Relaxed crystal structures

Mo6AlGe (Pm-3), relaxed in PBE:
{"group": "Pm-3", "cell": {"a": 4.963}, "sites": [["Al", "1a", 0, 0, 0], ["Ge", "1b", 0.5, 0.5, 0.5], ["Mo", "6f", 0.25, 0, 0.5]]}

W6AlGe (Pm-3), relaxed in PBE:
{"group": "Pm-3", "cell": {"a": 4.996}, "sites": [["Al", "1a", 0, 0, 0], ["Ge", "1b", 0.5, 0.5, 0.5], ["W", "6f", 0.2495, 0, 0.5]]}

W8AlGe (R-3m), relaxed in PBE:
{"group": "R-3m", "cell": {"a": 4.48, "c": 27.314}, "sites": [["Al", "3a", 0, 0, 0], ["Ge", "3b", 0, 0, 0.5], ["W", "6c", 0, 0, 0.1023], ["W", "6c", 0, 0, 0.2012], ["W", "6c", 0, 0, 0.2988], ["W", "6c", 0, 0, 0.397]]}

W4Al (R-3m), relaxed in PBE:
{"group": "R-3m", "cell": {"a": 4.488, "c": 13.655}, "sites": [["W", "6c", 0, 0, 0.0976], ["W", "6c", 0, 0, 0.2933], ["Al", "3b", 0, 0, 0.5]]}

Ta5AlGe2 (I4/mcm), relaxed in PBE:
{"group": "I4/mcm", "cell": {"a": 10.193, "c": 5.192}, "sites": [["Ta", "4b", 0, 0.5, 0.25], ["Ta", "16k", 0.0762, 0.2232, 0], ["Al", "4a", 0, 0, 0.25], ["Ge", "8h", 0.1652, 0.6652, 0]]}

Ta6AlGe (C2), relaxed in PBE:
{"group": "I2", "cell": {"a": 10.568, "b": 5.232, "c": 10.239, "beta": 89.6}, "sites": [["Ta", "4c", 0.0971, 0.2078, 0.0831], ["Ta", "4c", 0.9164, 0.7613, 0.1033], ["Ta", "4c", 0.0091, 0.9701, 0.3568], ["Ta", "4c", 0.6472, 0.0045, 0.0175], ["Ta", "4c", 0.212, 0.7586, 0.1978], ["Ta", "4c", 0.8107, 0.2338, 0.2143], ["Ge", "4c", 0.0289, 0.4656, 0.2928], ["Al", "4c", 0.712, 0.5059, 0.0182]]}

Ta4AlGe (I422), relaxed in PBE:
{"group": "I422", "cell": {"a": 6.311, "c": 5.15}, "sites": [["Al", "2a", 0, 0, 0], ["Ge", "2b", 0, 0, 0.5], ["Ta", "8j", 0.1584, 0.6584, 0.25]]}

Ta2Ge (I4/mcm), relaxed in PBE:
{"group": "I4/mcm", "cell": {"a": 6.224, "c": 5.272}, "sites": [["Ta", "8h", 0.16, 0.66, 0], ["Ge", "4a", 0, 0, 0.25]]}

Ta4AlGe (P4/nbm), relaxed in PBE:
{"group": "P4/nbm", "origin": 1, "cell": {"a": 6.317, "c": 5.142}, "sites": [["Al", "2a", 0, 0, 0], ["Ge", "2b", 0, 0, 0.5], ["Ta", "8m", 0.1584, 0.6584, 0.2475]]}

Ta4AlGe (P4/mcc), relaxed in PBE:
{"group": "P4/mcc", "cell": {"a": 6.299, "c": 5.186}, "sites": [["Al", "2a", 0, 0, 0.25], ["Ge", "2c", 0.5, 0.5, 0.25], ["Ta", "8m", 0.1598, 0.6567, 0]]}

Ta4AlGe (F222), relaxed in PBE:
{"group": "F222", "cell": {"a": 5.153, "b": 8.865, "c": 18.007}, "sites": [["Al", "8g", 0, 0, 0.1235], ["Ge", "8h", 0.25, 0.25, 0.1267], ["Ta", "8g", 0, 0, 0.4212], ["Ta", "8h", 0.25, 0.25, 0.8286], ["Ta", "8f", 0, 0.1728, 0], ["Ta", "8i", 0.25, 0.0752, 0.25]]}

W8AlGe (P4mm), relaxed in PBE:
{"group": "P4mm", "cell": {"a": 3.211, "c": 15.346}, "sites": [["Al", "1a", 0, 0, 0], ["Ge", "1b", 0.5, 0.5, 0.0967], ["W", "1a", 0, 0, 0.1897], ["W", "1b", 0.5, 0.5, 0.2911], ["W", "1a", 0, 0, 0.3946], ["W", "1b", 0.5, 0.5, 0.4961], ["W", "1a", 0, 0, 0.6005], ["W", "1b", 0.5, 0.5, 0.7019], ["W", "1a", 0, 0, 0.8065], ["W", "1b", 0.5, 0.5, 0.9057]]}

WAlGe (I4mm), relaxed in PBE:
{"group": "I4mm", "cell": {"a": 3.29, "c": 8.491}, "sites": [["W", "2a", 0, 0, 0], ["Al", "2a", 0, 0, 0.3276], ["Ge", "2a", 0, 0, 0.6571]]}

W8AlGe (Cmmm), relaxed in PBE:
{"group": "Cmmm", "cell": {"a": 3.214, "b": 21.953, "c": 4.515}, "sites": [["Al", "2a", 0, 0, 0], ["Ge", "2c", 0.5, 0, 0.5], ["W", "4i", 0, 0.199, 0], ["W", "4i", 0, 0.4012, 0], ["W", "4j", 0, 0.0973, 0.5], ["W", "4j", 0, 0.3004, 0.5]]}
